Relaxed surfaces of V5W3O20 (P1)

Miller indices refer to the conventional cell with roughly a = 3.9 Å, b = 7.6 Å, c = 13.0 Å, alpha = 73.2°, beta = 89.5°, gamma = 89.9°. A slab's termination, or an adsorbate's site, needn't be the most stable one. Unless it was free, the lattice is the bulk crystal's, which may come from another functional.

A (100) slab with CO added as an adsorbate (CO41V10W6, net moment 6 μB), relaxed in r2SCAN+U with the first 24 atoms held:
58
Lattice="7.4287 0 0 3.6763 12.1286 0 0 0 22.7777" pbc="T T F"
O 3.71 3.554 5.994
O 9.251 9.581 5.957
O 7.445 3.495 6.126
O 5.544 9.652 6.064
W 9.268 9.559 7.642
V 5.519 9.742 7.617
W 3.708 3.464 7.678
V 7.445 3.53 7.688
O 3.729 1.697 7.969
O 3.782 5.672 8.041
O 5.601 7.805 8.021
O 9.237 7.777 7.984
O 3.711 9.907 8.003
O 7.393 10.015 8.02
O 5.499 11.609 7.995
O 9.322 11.591 8.035
O 7.444 1.614 8.076
O 1.923 4.012 8.081
O 5.525 4.017 8.068
O 7.366 5.614 8.055
W 5.59 6.068 8.501
V 3.688 12.108 8.498
V 1.854 5.947 8.584
V 7.41 11.963 8.551
O 3.74 3.538 10.029
O 7.422 3.563 10.108
O 5.549 9.606 10.14
O 9.251 9.554 10.058
O 3.706 12.064 10.097
O 7.406 12.076 10.14
O 1.871 6.03 10.171
O 5.576 6.113 10.221
W 3.723 3.552 11.75
V 7.441 3.603 11.701
V 5.508 9.749 11.713
W 9.268 9.607 11.781
O 3.726 9.833 12.121
O 7.397 10.001 12.147
O 5.494 11.584 12.115
O 9.351 11.596 12.134
O 3.736 1.856 12.22
O 1.932 3.975 12.224
O 5.531 3.981 12.235
O 7.377 5.561 12.238
O 9.22 7.874 12.232
O 7.459 1.8 12.265
O 3.784 5.617 12.251
O 5.63 7.933 12.316
V 0.028 0.093 12.495
V 7.411 12.002 12.548
W 5.607 6.133 12.62
V 1.849 5.976 12.674
O 3.713 12.047 14.057
O 7.417 12.022 14.116
O 1.85 6.04 14.238
O 5.604 6.083 14.305
C 9.302 9.723 14.385
O 9.328 9.661 15.504

A (100) slab with CO added as an adsorbate (CO41V10W6, net moment 6 μB), relaxed in r2SCAN+U with the first 24 atoms held:
58
Lattice="7.4287 0 0 3.6763 12.1286 0 0 0 22.7777" pbc="T T F"
O 1.852 6.068 6.003
O 5.611 6.164 5.957
O 3.776 12.126 6.134
O 7.359 12.092 6.076
V 1.855 6.029 7.564
W 5.612 6.179 7.64
V 7.408 12.043 7.637
V 0.051 0.117 7.693
O 7.462 1.817 7.98
O 3.745 1.886 8.028
O 1.939 4.018 7.993
O 5.533 4.026 7.987
O 7.383 5.611 8.014
O 3.788 5.671 8.003
O 5.629 7.977 7.988
O 9.234 7.971 7.965
O 9.352 11.602 8.003
O 3.723 9.899 8.114
O 7.41 10.044 8.082
O 5.503 11.622 8.117
W 3.725 3.591 8.475
V 7.448 3.632 8.523
W 9.269 9.674 8.506
V 5.509 9.798 8.541
O 1.88 6.11 10.036
O 7.438 3.585 10.116
O 5.57 6.147 10.063
O 5.551 9.684 10.115
O 3.68 12.114 10.136
O 7.44 12.125 10.089
O 3.731 3.569 10.197
O 9.253 9.586 10.222
V 1.861 5.991 11.623
V 0.007 0.023 11.734
V 7.42 12.011 11.677
W 5.59 6.129 11.788
O 1.927 4.049 12.135
O 5.523 4.045 12.133
O 7.389 5.65 12.131
O 7.444 1.649 12.186
O 3.764 5.711 12.166
O 5.608 7.889 12.199
O 3.709 9.962 12.242
O 7.4 10.069 12.219
O 9.323 11.631 12.196
O 5.502 11.656 12.217
O 3.73 1.727 12.309
O 9.241 7.806 12.289
W 3.713 3.505 12.541
V 7.444 3.579 12.514
W 9.269 9.595 12.6
V 5.522 9.795 12.615
O 7.422 3.596 14.082
O 3.735 3.658 14.227
O 5.551 9.699 14.171
O 9.248 9.633 14.287
C 5.627 6.022 14.386
O 5.677 6.106 15.502
